Relaxed structures: Fm-3m Cu(111) on R-3 ZnTiO3(0001)

4 cells of Cu(111) on 1 of ZnTiO3(0001), with [01-1] along [1-210]; the film is strained by +0.4% and +0.4% in the plane and −0.2% along its normal. The learned potential PET-MAD placed the film on the substrate, for up to three pairs of terminations. DFT then relaxed up to 6 Å on each side of the interface, with the rest of the substrate held and the rest of the film rigid, and the same atoms of each slab alone.

The interface (Cu24O24Ti8Zn8), relaxed in r2SCAN+rVV10:
64
Lattice="5.0694 0 0 -2.5347 4.3902 0 0 0 43.2" pbc="T T F"
Zn 2.531 4.39 7.194
O 3.213 0.046 7.425
O 0.966 1.579 7.426
O 3.417 2.761 7.426
Ti -0.003 2.925 8.251
Ti 2.533 1.462 8.738
O -0.863 1.6 9.604
O 1.575 2.839 9.607
O -0.716 4.333 9.606
Zn 2.534 4.388 10.467
Zn 0 2.926 11.185
O 3.517 0.088 12.027
O 0.852 1.301 12.027
O 3.235 3.002 12.027
Ti 2.535 1.463 12.842
Ti 0 0 13.404
O 1.682 0.163 14.219
O 4.087 1.375 14.219
O 1.835 2.852 14.219
Zn 0 2.927 15.051
Zn 2.535 1.463 15.802
O 0.7 1.538 16.635
O -1.553 3.015 16.635
O 0.852 4.227 16.635
Ti 0 0 17.45
Ti 0 2.927 18.011
O -0.7 1.389 18.826
O 1.682 3.09 18.826
O -0.982 4.302 18.826
Zn 2.534 1.463 19.648
Zn 2.534 4.385 20.399
O 0.963 1.549 21.241
O 3.394 2.774 21.248
O 3.246 0.04 21.251
Ti -0.007 2.912 22.143
Ti 2.532 1.445 22.553
O -0.901 1.623 23.428
O -0.671 4.334 23.43
O 1.547 2.758 23.468
Zn 2.526 4.366 23.936
Cu 1.324 2.367 25.83
Cu 2.531 0.134 25.908
Cu -1.229 2.291 25.905
Cu 0.04 0.147 26.23
Cu 0.046 3.046 27.928
Cu 1.341 0.889 28.035
Cu 3.803 0.871 28.047
Cu 2.576 3.011 28.026
Cu 0.072 1.568 30.044
Cu -1.188 3.757 30.029
Cu 1.339 3.756 30.04
Cu 2.606 1.566 30.092
Cu 0.092 0.087 32.095
Cu 2.627 0.087 32.095
Cu -1.175 2.282 32.095
Cu 1.36 2.282 32.095
Cu 1.364 0.811 34.122
Cu 3.898 0.811 34.122
Cu 0.096 3.006 34.122
Cu 2.631 3.006 34.122
Cu 0.096 1.544 36.143
Cu 2.631 1.544 36.143
Cu -1.171 3.739 36.143
Cu 1.364 3.739 36.143

The strained slab of Fm-3m Cu(111) alone (Cu24), relaxed in r2SCAN+rVV10:
24
Lattice="5.0694 0 0 -2.5347 4.3902 0 0 0 24" pbc="T T F"
Cu 0.014 0.11 6.908
Cu 2.549 0.11 6.908
Cu -1.253 2.305 6.908
Cu 1.282 2.305 6.908
Cu 1.281 0.843 8.931
Cu 3.816 0.843 8.931
Cu 0.014 3.038 8.931
Cu 2.548 3.038 8.931
Cu 0.032 1.565 10.971
Cu 2.566 1.565 10.971
Cu -1.236 3.761 10.971
Cu 1.299 3.761 10.971
Cu 0.041 0.099 13.011
Cu 2.576 0.099 13.011
Cu -1.226 2.294 13.011
Cu 1.308 2.294 13.011
Cu 1.312 0.822 15.039
Cu 3.847 0.822 15.039
Cu 0.045 3.017 15.039
Cu 2.58 3.017 15.039
Cu 0.045 1.555 17.06
Cu 2.579 1.555 17.06
Cu -1.223 3.75 17.06
Cu 1.312 3.75 17.06
